Relaxed structures from a DFT study of one In atom on free-standing monolayer 1H-MoSe2 with O in place of one Se of the upper face

They can include metastable forms and reference structures, such as a clean host or a free molecule. Learned potentials proposed many of the starting structures, and made any amorphous part.

A slab (InMo27OSe53, net moment 1 μB), relaxed in r2SCAN+rVV10:
82
Lattice="14.8664 8.5831 0 -14.8664 8.5831 0 0 0 17" pbc="T T F"
Se -14.864 8.582 5.989
Se -4.965 2.868 6.219
Se -1.664 2.862 6.189
Se 1.668 2.858 6.177
Se -9.903 5.717 6.209
Se -6.607 5.725 6.233
Se -3.309 5.717 6.23
Se 0.001 5.726 6.213
Se 3.309 5.718 6.23
Se 6.61 5.723 6.234
Se -11.556 8.595 6.174
Se -8.259 8.586 6.228
Se -4.954 8.583 6.239
Se -1.654 8.581 6.234
Se 1.655 8.579 6.233
Se 4.957 8.581 6.239
Se 8.262 8.589 6.232
Se 11.558 8.593 6.19
Se -9.901 11.447 6.221
Se -6.604 11.443 6.233
Se -3.296 11.442 6.232
Se 0.003 11.433 6.22
Se 3.3 11.44 6.227
Se 6.605 11.441 6.233
Se -4.956 14.302 6.214
Se -1.642 14.293 6.181
Se 1.645 14.291 6.178
Mo -1.567 0.905 7.768
Mo 0.014 3.793 7.841
Mo -11.579 6.688 7.834
Mo -13.285 9.493 7.763
Mo -3.278 15.26 7.843
Mo 0.003 15.343 7.766
Mo -6.609 3.815 7.888
Mo -3.311 3.797 7.872
Mo 3.298 3.792 7.871
Mo -8.269 6.679 7.88
Mo -4.954 6.672 7.892
Mo -1.651 6.665 7.883
Mo 1.65 6.665 7.882
Mo 4.956 6.67 7.892
Mo 8.271 6.677 7.883
Mo -9.931 9.537 7.869
Mo -6.611 9.537 7.891
Mo -3.3 9.538 7.892
Mo 0.001 9.534 7.887
Mo 3.302 9.539 7.891
Mo 6.611 9.536 7.892
Mo 9.926 9.554 7.874
Mo -8.257 12.397 7.887
Mo -4.948 12.405 7.883
Mo -1.632 12.41 7.872
Mo 1.642 12.409 7.869
Mo 4.947 12.402 7.88
O -14.857 8.579 8.807
Se -1.611 2.793 9.49
Se 1.617 2.778 9.491
Se -4.952 2.861 9.54
Se -9.942 5.739 9.518
Se -6.618 5.727 9.542
Se -3.298 5.7 9.538
Se 0.003 5.688 9.522
Se 3.296 5.698 9.536
Se 6.616 5.722 9.543
Se -11.651 8.587 9.484
Se -8.284 8.585 9.535
Se -4.955 8.584 9.547
Se -1.649 8.574 9.543
Se 1.651 8.573 9.542
Se 4.956 8.581 9.547
Se 8.281 8.588 9.537
Se 11.644 8.582 9.493
Se -9.919 11.435 9.532
Se -6.601 11.449 9.543
Se 6.598 11.449 9.542
Se -3.287 11.461 9.536
Se 0.007 11.452 9.534
Se 3.289 11.462 9.536
Se -4.923 14.319 9.524
Se -1.598 14.375 9.493
Se 1.606 14.377 9.482
In 14.499 8.772 11.011

A slab (InMo27OSe53, net moment 1 μB), relaxed in r2SCAN+rVV10:
82
Lattice="14.8664 8.5831 0 -14.8664 8.5831 0 0 0 17" pbc="T T F"
Se -0.007 0.021 5.989
Se -4.97 2.885 6.222
Se -1.672 2.88 6.179
Se 1.659 2.883 6.19
Se 4.961 2.889 6.22
Se -9.914 5.74 6.214
Se -6.613 5.745 6.235
Se -3.313 5.739 6.231
Se -0.005 5.748 6.214
Se 3.304 5.739 6.231
Se 6.603 5.747 6.234
Se 9.899 5.739 6.21
Se -11.562 8.615 6.19
Se -8.266 8.611 6.232
Se -4.961 8.603 6.239
Se -1.659 8.601 6.233
Se 1.649 8.602 6.235
Se 4.95 8.605 6.24
Se 8.255 8.609 6.229
Se 11.551 8.618 6.175
Se -6.609 11.462 6.233
Se -3.304 11.462 6.227
Se -0.007 11.454 6.22
Se 3.293 11.464 6.232
Se 6.6 11.465 6.234
Se -1.65 14.313 6.178
Se 1.638 14.315 6.18
Mo -1.587 0.932 7.764
Mo 1.562 0.926 7.77
Mo -0.018 3.814 7.842
Mo -11.591 6.699 7.843
Mo 11.575 6.71 7.835
Mo -0.007 15.365 7.765
Mo -6.613 3.835 7.889
Mo -3.303 3.813 7.872
Mo 3.306 3.819 7.873
Mo 6.606 3.837 7.888
Mo -8.275 6.699 7.884
Mo -4.96 6.692 7.893
Mo -1.654 6.686 7.883
Mo 1.647 6.686 7.883
Mo 4.95 6.694 7.893
Mo 8.265 6.701 7.881
Mo -9.929 9.575 7.874
Mo -6.615 9.558 7.892
Mo -3.306 9.561 7.892
Mo -0.006 9.556 7.887
Mo 3.295 9.56 7.892
Mo 6.607 9.559 7.892
Mo 9.927 9.559 7.87
Mo -4.951 12.424 7.88
Mo -1.646 12.431 7.869
Mo 1.628 12.432 7.872
Mo 4.944 12.427 7.883
O -0.015 0.017 8.807
Se -1.622 2.8 9.493
Se 1.607 2.813 9.491
Se -4.953 2.873 9.534
Se 4.948 2.882 9.54
Se -6.621 5.744 9.544
Se -3.301 5.72 9.537
Se -0.007 5.709 9.523
Se 3.294 5.722 9.539
Se 6.614 5.748 9.542
Se -9.948 5.758 9.524
Se 9.938 5.761 9.519
Se -11.647 8.604 9.493
Se -8.285 8.61 9.537
Se -4.96 8.603 9.548
Se -1.655 8.595 9.543
Se 1.645 8.596 9.543
Se 4.95 8.605 9.548
Se 8.279 8.607 9.537
Se 11.647 8.608 9.485
Se -6.602 11.471 9.542
Se -3.293 11.483 9.537
Se -0.01 11.475 9.534
Se 3.282 11.483 9.536
Se 6.596 11.471 9.544
Se -1.609 14.399 9.482
Se 1.594 14.396 9.492
In 0.34 0.204 11.011

A slab (InMo27OSe53, net moment 1 μB), relaxed in r2SCAN+rVV10:
82
Lattice="14.8664 8.5831 0 -14.8664 8.5831 0 0 0 17" pbc="T T F"
In -1.841 1.062 5.662
Se -14.817 8.554 7.702
Se 1.684 2.86 7.947
Se -1.635 14.278 7.947
Se -4.992 2.882 7.985
Se -1.67 2.884 7.975
Se -9.905 5.718 7.994
Se -6.615 5.736 8.019
Se -3.317 5.737 8.007
Se 0.005 5.734 7.996
Se 3.308 5.724 8.015
Se 6.605 5.725 8.023
Se -11.542 8.596 7.954
Se -8.256 8.589 8.012
Se -4.958 8.591 8.027
Se -1.656 8.583 8.023
Se 1.652 8.582 8.022
Se 4.947 8.581 8.027
Se 8.24 8.586 8.007
Se 11.533 8.586 7.975
Se -9.895 11.45 8.003
Se -6.606 11.444 8.022
Se -3.304 11.439 8.015
Se 0.003 11.426 8.003
Se 3.3 11.437 8.012
Se 6.591 11.442 8.019
Se -4.964 14.294 7.996
Se 1.65 14.28 7.954
Mo -1.521 0.877 9.527
Mo -13.29 9.487 9.532
Mo 0.005 15.348 9.533
Mo -3.343 3.814 9.644
Mo 0.03 3.792 9.613
Mo 3.3 3.792 9.648
Mo -11.584 6.688 9.612
Mo 9.891 9.57 9.644
Mo -1.635 12.411 9.648
Mo -3.27 15.244 9.613
Mo -6.619 3.821 9.666
Mo 6.608 3.816 9.675
Mo -8.274 6.684 9.667
Mo -4.956 6.681 9.678
Mo -1.653 6.662 9.666
Mo 1.647 6.667 9.669
Mo 4.951 6.672 9.681
Mo 8.27 6.683 9.666
Mo -9.926 9.54 9.65
Mo -6.614 9.54 9.682
Mo -3.303 9.541 9.681
Mo -0.001 9.535 9.675
Mo 3.297 9.54 9.682
Mo 6.602 9.534 9.678
Mo -4.95 12.405 9.669
Mo 1.641 12.408 9.65
Mo 4.94 12.405 9.667
O -14.844 8.569 10.516
Se -1.623 2.765 11.228
Se 11.66 8.605 11.228
Se 1.615 2.761 11.26
Se -4.957 2.861 11.318
Se -9.952 5.745 11.305
Se -6.622 5.728 11.326
Se -3.301 5.699 11.323
Se 0 5.673 11.304
Se 3.291 5.692 11.323
Se 6.617 5.726 11.329
Se 9.953 5.746 11.304
Se -11.66 8.594 11.257
Se -8.289 8.588 11.326
Se -4.957 8.587 11.338
Se -1.651 8.572 11.329
Se 1.646 8.573 11.333
Se 4.951 8.582 11.338
Se 8.28 8.592 11.323
Se -9.925 11.434 11.318
Se -6.602 11.454 11.333
Se -3.285 11.469 11.323
Se 0.001 11.461 11.318
Se 3.284 11.467 11.326
Se 6.594 11.453 11.326
Se -1.584 14.386 11.26
Se 1.593 14.383 11.257

A slab (InMo27OSe53, net moment 1 μB), relaxed in r2SCAN+rVV10:
82
Lattice="14.8664 8.5831 0 -14.8664 8.5831 0 0 0 17" pbc="T T F"
In 0 3.793 5.708
Se -0.001 17.11 7.678
Se -1.7 2.806 7.92
Se 1.698 2.806 7.92
Se -0.001 5.747 7.946
Se -11.562 8.556 7.916
Se 11.56 8.557 7.916
Se -1.647 14.262 7.918
Se 1.645 14.263 7.918
Se -6.62 5.703 7.98
Se -3.329 5.711 7.954
Se 3.327 5.711 7.954
Se 6.618 5.703 7.979
Se -8.265 8.564 7.975
Se -4.965 8.569 7.985
Se -1.666 8.574 7.973
Se 1.664 8.574 7.973
Se 4.963 8.569 7.985
Se 8.263 8.564 7.975
Se -9.892 11.427 7.961
Se -6.605 11.42 7.98
Se -3.305 11.424 7.972
Se -0.001 11.412 7.961
Se 3.303 11.424 7.972
Se 6.602 11.42 7.98
Se 9.89 11.427 7.961
Se -4.962 14.276 7.956
Se 4.96 14.275 7.956
Mo -0.001 3.774 9.55
Mo -13.328 9.418 9.493
Mo 13.326 9.418 9.493
Mo -0.002 15.338 9.498
Mo -3.314 3.796 9.6
Mo 3.312 3.796 9.6
Mo -8.277 6.657 9.629
Mo -4.961 6.652 9.631
Mo -1.68 6.652 9.613
Mo 1.678 6.652 9.612
Mo 4.958 6.652 9.631
Mo 8.275 6.657 9.629
Mo -9.943 9.517 9.609
Mo -6.619 9.518 9.639
Mo -3.306 9.525 9.636
Mo -0.001 9.512 9.626
Mo 3.304 9.525 9.636
Mo 6.616 9.518 9.639
Mo 9.94 9.517 9.609
Mo -8.256 12.374 9.632
Mo -4.95 12.382 9.63
Mo -1.639 12.385 9.611
Mo 1.637 12.385 9.611
Mo 4.947 12.382 9.63
Mo 8.254 12.374 9.632
Mo -3.284 15.243 9.578
Mo 3.283 15.242 9.578
O -0.001 17.121 10.516
Se -1.61 2.743 11.189
Se 1.608 2.743 11.189
Se -0.001 5.661 11.231
Se -11.676 8.566 11.221
Se 11.674 8.566 11.221
Se -1.592 14.357 11.221
Se 1.59 14.357 11.22
Se -6.62 5.703 11.287
Se -3.3 5.678 11.277
Se 3.297 5.678 11.277
Se 6.618 5.703 11.287
Se -8.297 8.567 11.281
Se -4.961 8.563 11.291
Se -1.655 8.551 11.281
Se 1.652 8.551 11.281
Se 4.959 8.562 11.291
Se 8.295 8.567 11.281
Se -9.933 11.417 11.272
Se -6.605 11.428 11.292
Se -3.287 11.444 11.285
Se -0.001 11.433 11.276
Se 3.285 11.444 11.285
Se 6.602 11.428 11.292
Se 9.93 11.418 11.272
Se -4.917 14.303 11.27
Se 4.915 14.303 11.27

A slab (InMo27OSe53, net moment 1 μB), relaxed in r2SCAN+rVV10:
82
Lattice="14.8664 8.5831 0 -14.8664 8.5831 0 0 0 17" pbc="T T F"
Se 0.088 0.285 6.595
Se 1.678 3.228 6.682
Se -2.116 14.015 6.678
Se -1.66 2.929 6.849
Se 5.149 14.171 6.834
Se 4.923 2.867 6.881
Se -6.566 5.645 6.925
Se 9.726 5.637 6.897
Se -3.319 5.705 6.908
Se 6.544 5.715 6.915
Se 3.311 5.845 6.891
Se -0.038 5.866 6.861
Se -8.302 8.528 6.909
Se -5.038 8.499 6.917
Se 8.29 8.549 6.933
Se 11.652 8.517 6.925
Se -11.621 8.573 6.869
Se -1.713 8.588 6.915
Se 1.644 8.638 6.919
Se 4.973 8.608 6.931
Se -3.484 11.282 6.895
Se -6.706 11.376 6.914
Se -0.061 11.41 6.924
Se 3.33 11.428 6.929
Se 6.664 11.37 6.931
Se 9.939 11.381 6.917
Se 1.871 14.246 6.851
Mo 1.592 1.476 8.362
Mo 1.367 16.223 8.407
Mo -1.473 1.018 8.455
Mo 3.288 3.917 8.519
Mo 0.01 3.957 8.482
Mo -9.954 9.543 8.532
In -0.495 14.534 8.516
Mo 3.625 15.058 8.545
Mo -3.289 3.795 8.558
Mo 6.533 3.795 8.568
Mo -8.216 6.607 8.581
Mo -4.963 6.614 8.587
Mo 8.181 6.636 8.586
Mo -1.688 6.694 8.564
Mo 1.63 6.736 8.557
Mo 4.939 6.713 8.584
Mo -3.416 9.441 8.585
Mo -6.683 9.471 8.579
Mo -0.045 9.527 8.577
Mo 3.316 9.547 8.592
Mo 6.646 9.499 8.6
Mo 9.98 9.484 8.574
Mo -1.866 12.182 8.565
Mo -5.08 12.311 8.578
Mo 1.642 12.333 8.57
Mo 5.036 12.349 8.591
Mo 8.302 12.329 8.592
Mo -3.504 15.13 8.553
O 0.182 0.423 9.45
Se 11.76 8.523 10.135
Se -11.737 8.59 10.076
Se 4.873 2.849 10.199
Se -1.571 2.856 10.163
Se 1.618 3.062 10.225
Se -3.294 5.681 10.236
Se 6.539 5.697 10.247
Se -0.026 5.786 10.209
Se 3.28 5.782 10.221
Se -8.348 8.548 10.22
Se 8.317 8.546 10.246
Se -1.704 8.569 10.238
Se 1.631 8.61 10.235
Se -6.718 11.381 10.239
Se -0.064 11.42 10.218
Se 3.309 11.448 10.245
Se 9.975 11.377 10.237
Se 1.781 14.348 10.2
Se 9.756 5.645 10.25
Se -6.572 5.652 10.253
Se -5.043 8.503 10.255
Se 4.964 8.594 10.259
Se -3.471 11.297 10.261
Se 6.663 11.38 10.264
Se 5.107 14.202 10.318
Se -2.068 14.049 10.405

A slab (InMo27OSe53, net moment 1 μB), relaxed in r2SCAN+rVV10:
82
Lattice="14.8664 8.5831 0 -14.8664 8.5831 0 0 0 17" pbc="T T F"
In -0.006 15.043 5.663
Se -0.008 0.066 7.7
Se -11.556 8.619 7.945
Se 11.54 8.619 7.945
Se -4.978 2.88 8.001
Se -1.682 2.881 7.951
Se 1.666 2.881 7.951
Se 4.961 2.88 8.001
Se -9.907 5.728 7.994
Se -6.617 5.731 8.021
Se -3.319 5.731 8.011
Se -0.008 5.737 7.992
Se 3.303 5.73 8.011
Se 6.6 5.731 8.021
Se 9.89 5.728 7.994
Se -8.264 8.593 8.014
Se -4.97 8.584 8.025
Se -1.67 8.577 8.017
Se 1.653 8.577 8.017
Se 4.953 8.584 8.025
Se 8.247 8.593 8.014
Se -6.613 11.448 8.021
Se -3.319 11.433 8.005
Se -0.008 11.409 7.983
Se 3.302 11.433 8.005
Se 6.597 11.448 8.022
Se -1.672 14.285 7.973
Se 1.655 14.284 7.974
Mo -1.579 0.922 9.53
Mo 1.563 0.922 9.53
Mo -0.009 15.419 9.525
Mo -3.308 3.808 9.648
Mo -0.008 3.798 9.61
Mo 3.291 3.808 9.649
Mo -11.576 6.72 9.611
Mo 11.56 6.72 9.611
Mo -9.94 9.552 9.647
Mo 9.923 9.552 9.646
Mo -1.64 12.369 9.642
Mo 1.624 12.369 9.642
Mo -6.617 3.822 9.674
Mo 6.601 3.822 9.674
Mo -8.278 6.684 9.668
Mo -4.964 6.676 9.68
Mo -1.661 6.667 9.665
Mo 1.644 6.667 9.665
Mo 4.947 6.676 9.68
Mo 8.261 6.684 9.667
Mo -6.621 9.543 9.679
Mo -3.317 9.542 9.676
Mo -0.008 9.531 9.664
Mo 3.301 9.541 9.676
Mo 6.604 9.543 9.679
Mo -4.951 12.411 9.664
Mo 4.935 12.411 9.664
O -0.008 0.035 10.514
Se -1.591 14.384 11.226
Se 1.575 14.384 11.226
Se -1.622 2.78 11.255
Se 1.605 2.779 11.255
Se -4.948 2.861 11.316
Se 4.932 2.861 11.316
Se -6.627 5.729 11.332
Se -3.302 5.702 11.324
Se -0.008 5.682 11.303
Se 3.286 5.701 11.324
Se 6.611 5.729 11.332
Se -9.962 5.754 11.303
Se 9.946 5.754 11.303
Se -11.676 8.609 11.258
Se -8.299 8.595 11.322
Se -4.967 8.587 11.337
Se -1.659 8.575 11.324
Se 1.643 8.575 11.324
Se 4.95 8.587 11.337
Se 8.283 8.595 11.321
Se 11.66 8.609 11.257
Se -0.008 11.45 11.317
Se -6.606 11.458 11.328
Se -3.293 11.465 11.321
Se 3.277 11.465 11.321
Se 6.59 11.458 11.328

A slab (InMo27OSe53, net moment 1 μB), relaxed in r2SCAN+rVV10:
82
Lattice="14.8664 8.5831 0 -14.8664 8.5831 0 0 0 17" pbc="T T F"
Se -0.392 16.936 6.599
Se 11.352 8.51 6.846
Se -1.844 14.14 6.829
Se 9.778 5.651 6.918
Se 3.298 6.008 6.887
Se -11.305 8.539 6.94
Se -8.038 8.451 6.895
Se 8.174 8.573 6.946
Se -3.384 11.37 6.94
Se 1.603 14.297 6.93
Se -1.614 2.791 6.96
Se 4.876 2.843 7.044
Se 1.695 3.115 6.97
Se -9.868 5.709 6.975
Se -6.537 5.651 6.97
Se -3.264 5.669 6.978
Se 6.537 5.72 6.97
Se 0.009 5.812 6.969
Se -4.896 8.514 6.974
Se -1.654 8.583 6.966
Se 1.623 8.699 6.967
Se 4.936 8.684 6.974
Se -6.664 11.394 6.971
Se 9.921 11.414 6.953
Se -0.048 11.455 6.951
Se 3.284 11.5 6.974
Se 6.611 11.463 6.967
Mo 13.024 9.327 8.479
Mo -0.279 15.116 8.469
Mo -3.423 15.186 8.533
Mo -3.274 3.739 8.615
Mo 6.587 3.819 8.636
Mo -0.022 3.925 8.626
Mo 3.275 4.309 8.646
Mo -8.153 6.618 8.641
Mo -4.905 6.61 8.642
Mo -1.646 6.691 8.636
Mo 8.187 6.663 8.607
Mo 1.656 6.828 8.642
Mo 4.941 6.792 8.64
In -13.707 8.818 8.614
Mo -9.527 9.309 8.645
Mo -6.532 9.472 8.64
Mo -3.299 9.504 8.631
Mo 9.842 9.491 8.594
Mo -0.036 9.584 8.63
Mo 3.276 9.62 8.64
Mo 6.591 9.578 8.631
Mo -5.018 12.346 8.606
Mo -1.76 12.349 8.59
Mo 1.593 12.436 8.609
Mo 4.966 12.411 8.634
Mo 8.29 12.354 8.632
Mo 3.312 15.198 8.615
Mo 3.084 1.829 8.652
O 14.307 8.262 9.613
Se -1.587 2.665 10.193
Se 4.888 2.846 10.248
Se 9.841 5.686 10.243
Se 11.465 8.486 10.23
Se -1.798 14.249 10.235
Se 1.502 14.384 10.21
Se 1.682 3.117 10.312
Se -6.536 5.64 10.309
Se -3.255 5.641 10.289
Se -9.89 5.713 10.287
Se 6.569 5.732 10.286
Se 0.003 5.8 10.301
Se -11.32 8.52 10.326
Se -4.887 8.521 10.304
Se -1.653 8.592 10.301
Se 8.217 8.567 10.277
Se 1.614 8.708 10.31
Se 4.946 8.69 10.303
Se -6.637 11.415 10.285
Se -3.365 11.412 10.28
Se 9.942 11.38 10.275
Se -0.065 11.493 10.269
Se 3.262 11.526 10.287
Se 6.615 11.46 10.3
Se 3.302 6.013 10.401
Se -8.034 8.451 10.392
